Relaxed structures from a DFT study of Si substituting for Co at the coincidence interface of Si-terminated CoSi2(111) with N-terminated wurtzite AlN(000-1)

They can include metastable forms and reference structures, such as a clean host or a free molecule. Learned potentials proposed many of the starting structures, and made any amorphous part.

A slab (Al52Co35N52Si73, net moment 8 μB), relaxed in r2SCAN with the first 53 atoms held:
212
Lattice="11.2757 0 0 -5.6379 9.765 0 0 0 33.66" pbc="T T F"
N 0.176 6.709 13.651
N 9.715 0.719 13.846
N 4.488 2.232 13.799
N 7.559 2.936 13.782
N -0.649 3.712 13.794
N 2.351 4.533 13.793
N 5.415 5.24 13.789
N -2.798 5.924 13.778
N 3.19 7.514 13.79
N 6.253 8.213 13.85
N -2.012 8.928 13.806
N 0.988 9.7 13.783
N 1.488 1.466 13.862
Al 6.229 1.706 14.346
Al 3.259 0.918 14.441
Al 9.303 2.517 14.44
Al 4.09 4 14.354
Al 7.144 4.7 14.353
Al -1.04 5.482 14.376
Al 1.856 6.281 14.371
Al 4.889 6.96 14.434
Al -0.272 8.388 14.364
Al 1.117 3.248 14.46
Al -3.301 7.631 14.463
Al 2.716 9.279 14.459
Al 0.179 0.21 14.569
Si 2.111 7.807 16.637
Si -1.71 7.852 16.642
Si 2.057 1.276 16.737
Si 9.616 1.294 16.721
Si 0.177 4.501 16.654
Si 5.817 7.832 16.716
Si 5.848 1.311 16.752
Si 3.943 4.515 16.758
Si 7.682 4.557 16.756
Co 0.189 6.721 16.759
Co 0.189 0.208 17.189
Co 3.943 0.233 17.203
Co 7.775 0.165 17.151
Co -1.701 3.445 17.211
Co 1.996 3.418 17.222
Co 3.966 6.725 17.178
Co -3.564 6.808 17.154
Co 5.824 3.458 17.36
Si -1.681 5.663 17.95
Si 2.048 5.628 17.963
Si 0.211 8.884 17.974
Si 7.712 2.344 18.084
Si 0.158 2.354 18.128
Si 3.924 2.384 18.12
Si 5.842 5.656 18.052
Si -3.567 8.929 18.094
Si 3.972 8.88 18.094
N 3.216 0.968 6.536
N 9.28 2.467 6.5
N 4.081 3.968 6.55
N -1.122 5.465 6.549
N 4.951 6.968 6.5
N -0.26 8.471 6.538
N 0.176 0.207 6.617
N 6.244 1.714 6.627
N 1.04 3.209 6.615
N 7.111 4.719 6.625
N 1.91 6.225 6.621
N -3.29 7.731 6.614
N 2.782 9.23 6.613
Al 9.705 0.783 6.947
Al 4.462 2.233 6.927
Al -0.749 3.72 6.897
Al 5.327 5.244 6.912
Al 0.121 6.737 6.909
Al 3.281 7.458 6.939
Al 6.202 8.173 6.949
Al -1.95 9.019 6.908
Al 1.001 9.681 6.949
Al 1.532 1.44 6.964
Al 7.609 2.947 6.953
Al 2.391 4.451 6.957
Al -2.806 5.96 6.951
N 9.731 0.691 8.893
N 1.466 1.464 8.903
N 4.523 2.202 8.907
N 7.544 2.968 8.904
N -0.668 3.696 8.882
N 2.34 4.465 8.896
N 5.394 5.22 8.901
N -2.875 5.972 8.891
N 0.197 6.717 8.888
N 3.206 7.483 8.886
N 6.259 8.24 8.895
N -2.011 8.961 8.887
N 1.062 9.745 8.891
Al -1.113 5.453 9.343
Al -0.262 8.475 9.348
Al 0.181 0.21 9.448
Al 3.212 0.951 9.394
Al 6.247 1.719 9.431
Al 9.299 2.458 9.382
Al 1.045 3.213 9.432
Al 4.093 3.964 9.385
Al 7.111 4.718 9.427
Al 1.918 6.223 9.403
Al 4.954 6.976 9.384
Al -3.296 7.723 9.428
Al 2.784 9.229 9.428
N 3.204 0.952 11.349
N 9.299 2.456 11.333
N 4.084 3.975 11.339
N -1.12 5.448 11.282
N 1.931 6.23 11.312
N 4.948 6.987 11.336
N -0.27 8.48 11.29
N 2.777 9.241 11.349
N 0.181 0.21 11.376
N 6.243 1.71 11.357
N 1.065 3.21 11.358
N 7.126 4.71 11.351
N -3.302 7.707 11.353
Al 0.175 6.718 11.764
Al 9.723 0.714 11.908
Al 1.482 1.459 11.917
Al 4.498 2.216 11.862
Al 7.564 2.951 11.859
Al -0.674 3.714 11.854
Al 2.351 4.488 11.864
Al 5.39 5.232 11.856
Al -2.832 5.955 11.854
Al 3.212 7.489 11.862
Al 6.249 8.222 11.911
Al -1.998 8.958 11.861
Al 1.026 9.71 11.857
Si -3.572 6.739 19.542
Si 0.188 6.721 19.491
Si 3.954 6.724 19.548
Si 0.187 0.207 19.57
Si 3.939 0.215 19.568
Si 7.72 0.201 19.552
Si -1.696 3.455 19.567
Si 2.049 3.454 19.579
Si 5.825 3.466 19.64
Co -1.668 5.652 20.229
Co 2.045 5.652 20.239
Co 0.191 8.864 20.24
Co 5.832 5.66 20.335
Co -3.57 8.894 20.336
Co 3.949 8.886 20.334
Co 0.179 2.371 20.357
Co 3.928 2.371 20.372
Co 7.721 2.359 20.352
Si 5.827 1.269 21.084
Si 0.185 4.553 21.093
Si 3.932 4.569 21.077
Si 7.727 4.56 21.069
Si -1.688 7.805 21.092
Si 2.069 7.803 21.096
Si 5.828 7.813 21.141
Si 2.058 1.289 21.155
Si 9.588 1.283 21.152
Si 0.186 2.384 22.637
Si -1.682 5.643 22.573
Si 2.058 5.643 22.579
Si 5.827 5.661 22.647
Si -3.566 8.89 22.623
Si 0.19 8.88 22.58
Si 3.944 8.886 22.622
Si 3.925 2.369 22.673
Si 7.726 2.366 22.659
Co 5.827 1.274 23.377
Co 0.188 4.555 23.386
Co 3.931 4.564 23.371
Co 7.723 4.559 23.364
Co -1.689 7.805 23.385
Co 2.067 7.806 23.389
Co 2.038 1.279 23.464
Co 9.61 1.274 23.462
Co 5.828 7.837 23.453
Si 5.83 3.467 24.133
Si 0.189 0.208 24.191
Si 3.958 0.201 24.175
Si 7.695 0.201 24.179
Si -1.689 3.478 24.169
Si 2.067 3.481 24.174
Si -3.555 6.714 24.169
Si 0.19 6.721 24.161
Si 3.939 6.717 24.173
Si 2.104 1.318 25.717
Si 5.825 1.28 25.684
Si 9.545 1.317 25.716
Si 0.187 4.573 25.671
Si 3.931 4.562 25.679
Si 7.718 4.561 25.675
Si -1.674 7.798 25.67
Si 2.05 7.798 25.673
Si 5.826 7.765 25.71
Co 5.826 3.469 26.422
Co 3.932 0.22 26.478
Co 7.719 0.221 26.482
Co -1.693 3.45 26.471
Co 2.068 3.45 26.475
Co -3.586 6.73 26.471
Co 0.188 6.722 26.453
Co 3.962 6.731 26.475
Si 0.186 0.208 26.967
Si 3.991 2.407 27.086
Si 7.66 2.408 27.088
Si -1.693 5.635 27.108
Si 2.069 5.636 27.111
Si 5.827 5.586 27.086
Si 0.187 8.891 27.114
Si 0.187 2.586 27.273
Si -3.393 8.787 27.277
Si 3.766 8.787 27.283

A slab (Al52Co35N52Si73, net moment 8 μB), relaxed in r2SCAN with the first 53 atoms held:
212
Lattice="11.2757 0 0 -5.6379 9.765 0 0 0 33.66" pbc="T T F"
N 0.176 6.709 13.651
N 9.715 0.719 13.846
N 4.488 2.232 13.799
N 7.559 2.936 13.782
N -0.649 3.712 13.794
N 2.351 4.533 13.793
N 5.415 5.24 13.789
N -2.798 5.924 13.778
N 3.19 7.514 13.79
N 6.253 8.213 13.85
N -2.012 8.928 13.806
N 0.988 9.7 13.783
N 1.488 1.466 13.862
Al 6.229 1.706 14.346
Al 3.259 0.918 14.441
Al 9.303 2.517 14.44
Al 4.09 4 14.354
Al 7.144 4.7 14.353
Al -1.04 5.482 14.376
Al 1.856 6.281 14.371
Al 4.889 6.96 14.434
Al -0.272 8.388 14.364
Al 1.117 3.248 14.46
Al -3.301 7.631 14.463
Al 2.716 9.279 14.459
Al 0.179 0.21 14.569
Si 2.111 7.807 16.637
Si -1.71 7.852 16.642
Si 2.057 1.276 16.737
Si 9.616 1.294 16.721
Si 0.177 4.501 16.654
Si 5.817 7.832 16.716
Si 5.848 1.311 16.752
Si 3.943 4.515 16.758
Si 7.682 4.557 16.756
Co 0.189 6.721 16.759
Co 0.189 0.208 17.189
Co 3.943 0.233 17.203
Co 7.775 0.165 17.151
Co -1.701 3.445 17.211
Co 1.996 3.418 17.222
Co 3.966 6.725 17.178
Co -3.564 6.808 17.154
Co 5.824 3.458 17.36
Si -1.681 5.663 17.95
Si 2.048 5.628 17.963
Si 0.211 8.884 17.974
Si 7.712 2.344 18.084
Si 0.158 2.354 18.128
Si 3.924 2.384 18.12
Si 5.842 5.656 18.052
Si -3.567 8.929 18.094
Si 3.972 8.88 18.094
N 3.216 0.968 6.536
N 9.28 2.467 6.5
N 4.081 3.968 6.55
N -1.122 5.465 6.548
N 4.951 6.968 6.5
N -0.26 8.471 6.538
N 0.175 0.207 6.617
N 6.244 1.714 6.627
N 1.04 3.209 6.615
N 7.111 4.72 6.625
N 1.91 6.225 6.621
N -3.29 7.731 6.614
N 2.782 9.23 6.613
Al 9.705 0.783 6.947
Al 4.462 2.233 6.927
Al -0.749 3.721 6.897
Al 5.327 5.244 6.912
Al 0.121 6.737 6.909
Al 3.281 7.458 6.939
Al 6.202 8.173 6.949
Al -1.95 9.019 6.908
Al 1.001 9.681 6.949
Al 1.532 1.44 6.964
Al 7.609 2.947 6.953
Al 2.391 4.451 6.957
Al -2.806 5.96 6.951
N 9.731 0.691 8.893
N 1.466 1.464 8.903
N 4.523 2.202 8.907
N 7.544 2.968 8.904
N -0.668 3.696 8.882
N 2.34 4.465 8.896
N 5.394 5.22 8.901
N -2.875 5.972 8.891
N 0.197 6.716 8.888
N 3.206 7.483 8.886
N 6.259 8.24 8.895
N -2.011 8.961 8.887
N 1.062 9.745 8.891
Al -1.113 5.454 9.343
Al -0.262 8.475 9.348
Al 0.181 0.21 9.448
Al 3.212 0.951 9.394
Al 6.247 1.719 9.431
Al 9.299 2.458 9.382
Al 1.045 3.213 9.432
Al 4.093 3.964 9.385
Al 7.111 4.718 9.427
Al 1.918 6.223 9.403
Al 4.954 6.976 9.384
Al -3.296 7.723 9.428
Al 2.784 9.229 9.428
N 3.204 0.952 11.349
N 9.299 2.456 11.333
N 4.084 3.975 11.339
N -1.12 5.448 11.282
N 1.931 6.23 11.312
N 4.948 6.987 11.337
N -0.27 8.48 11.29
N 2.777 9.241 11.349
N 0.181 0.21 11.376
N 6.243 1.71 11.357
N 1.065 3.21 11.358
N 7.126 4.71 11.351
N -3.302 7.707 11.353
Al 0.175 6.718 11.764
Al 9.723 0.715 11.907
Al 1.483 1.459 11.916
Al 4.498 2.216 11.862
Al 7.564 2.951 11.86
Al -0.674 3.714 11.854
Al 2.351 4.488 11.864
Al 5.391 5.232 11.856
Al -2.831 5.955 11.855
Al 3.211 7.489 11.862
Al 6.249 8.222 11.91
Al -1.998 8.958 11.861
Al 1.026 9.71 11.857
Si -3.575 6.73 19.541
Si 0.189 6.721 19.514
Si 3.956 6.716 19.548
Si 0.187 0.206 19.578
Si 3.946 0.22 19.568
Si 7.715 0.207 19.551
Si -1.704 3.457 19.565
Si 2.058 3.457 19.58
Si 5.825 3.464 19.626
Co -1.677 5.646 20.241
Co 7.711 2.365 20.337
Co 2.055 5.646 20.25
Co 5.832 5.647 20.321
Co -3.568 8.892 20.339
Co 0.193 8.874 20.252
Co 3.947 8.884 20.336
Co 0.179 2.375 20.361
Co 3.937 2.376 20.359
Si 2.066 1.294 21.121
Si 5.827 1.28 21.121
Si 9.58 1.288 21.118
Si 0.187 4.558 21.092
Si 3.941 4.562 21.112
Si 7.718 4.554 21.106
Si -1.684 7.803 21.091
Si 2.066 7.8 21.094
Si 5.829 7.802 21.108
Si 3.944 2.379 22.633
Si 7.712 2.377 22.618
Si -1.697 5.634 22.592
Si 2.078 5.633 22.598
Si 5.83 5.643 22.608
Si -3.566 8.893 22.643
Si 0.193 8.901 22.599
Si 3.951 8.889 22.641
Si 0.189 2.38 22.657
Co 2.074 1.299 23.418
Co 5.83 1.312 23.434
Co 9.58 1.295 23.414
Co 3.966 4.547 23.427
Co 7.694 4.543 23.421
Co 0.191 4.558 23.377
Co -1.684 7.805 23.377
Co 2.068 7.805 23.38
Co 5.831 7.8 23.406
Si 5.832 3.468 24.145
Si 0.19 0.208 24.163
Si 3.95 0.196 24.177
Si 7.711 0.195 24.179
Si -1.675 3.471 24.171
Si 2.059 3.475 24.175
Si -3.554 6.729 24.172
Si 0.193 6.722 24.165
Si 3.941 6.732 24.173
Si 5.829 1.247 25.695
Si 2.058 1.29 25.694
Si 9.598 1.289 25.691
Si 0.19 4.545 25.684
Si 3.906 4.579 25.69
Si 7.753 4.578 25.685
Si -1.695 7.812 25.684
Si 2.076 7.812 25.687
Si 5.829 7.821 25.686
Co 0.191 0.211 26.449
Co 3.968 0.22 26.479
Co 7.689 0.22 26.481
Co -1.705 3.479 26.473
Co 2.088 3.48 26.476
Co -3.565 6.701 26.474
Co 0.191 6.722 26.457
Co 3.948 6.703 26.476
Si 5.83 3.469 26.92
Si 0.19 2.389 27.104
Si -1.648 5.659 27.105
Si 2.029 5.661 27.108
Si 0.191 8.842 27.11
Si -3.562 8.886 27.106
Si 3.944 8.887 27.106
Si 3.78 2.284 27.273
Si 7.879 2.285 27.274
Si 5.829 5.835 27.271
